Relaxed point defects in VIn15P16 (I-43m)

Each is one defect in a periodic cell, named by the atoms that it adds and removes. Nearby atoms may have rearranged, and its site needn't be the most stable one. Unless it was free, the lattice is the bulk crystal's, which may come from another functional.

One In vacancy (In29P32V2, net moment 3.5 μB), relaxed in r2SCAN+rVV10:
63
Lattice="0 0 -11.7212 0 11.7212 0 11.7212 11.7212 -11.7212" pbc="T T T"
P 10.385 10.384 -22.041
In 8.796 17.623 -20.486
P 7.353 10.309 -19.052
P 10.271 13.234 -19.097
P 10.31 19.073 -19.052
P 7.254 16.271 -18.953
In 8.777 8.776 -17.592
In 11.692 11.691 -17.64
In 8.76 14.691 -17.593
V 5.896 5.895 -17.533
P 7.274 7.274 -16.149
P 10.243 10.242 -16.115
P 4.391 10.281 -16.091
P 7.282 13.219 -16.079
P 10.281 16.112 -16.091
In 3.002 5.793 -14.612
In 5.853 8.765 -14.618
In 8.763 11.715 -14.646
In 11.685 14.554 -14.629
In 5.794 14.723 -14.611
In 8.765 17.573 -14.618
In 11.715 20.484 -14.646
P 1.583 4.15 -13.1
P 4.423 7.267 -13.115
P 7.273 10.304 -13.145
P 10.276 13.076 -13.09
P 4.151 13.303 -13.1
P 7.265 16.145 -13.113
P 10.304 18.993 -13.145
P 2.902 2.901 -11.751
In 0.103 5.794 -11.658
In 2.91 8.756 -11.72
In 8.846 8.846 -11.709
In 5.794 11.823 -11.658
In 8.756 14.631 -11.72
In 5.728 5.731 -11.458
P 1.501 1.5 -10.581
P 7.358 7.358 -10.268
P 4.392 10.234 -10.256
P 10.234 16.112 -10.256
P 1.658 7.163 -10.177
P 7.164 13.378 -10.177
In 0.075 2.948 -8.875
In 3.38 5.58 -8.864
In 0.086 8.755 -8.853
In 2.948 11.795 -8.875
In 8.757 11.806 -8.853
In 5.581 15.097 -8.86
In 5.903 8.796 -8.765
P 1.555 4.403 -7.408
P 1.513 10.27 -7.376
P 4.403 13.273 -7.406
P 4.551 7.253 -7.233
In 2.918 2.918 -5.868
In 0.052 5.833 -5.893
In 2.971 8.758 -5.872
In 5.834 11.771 -5.892
P 4.463 4.462 -4.505
P 1.433 1.433 -4.428
P 1.499 7.281 -4.358
In 2.833 11.684 -2.908
P 1.355 10.276 -1.37
V 0.018 0.018 -0.044
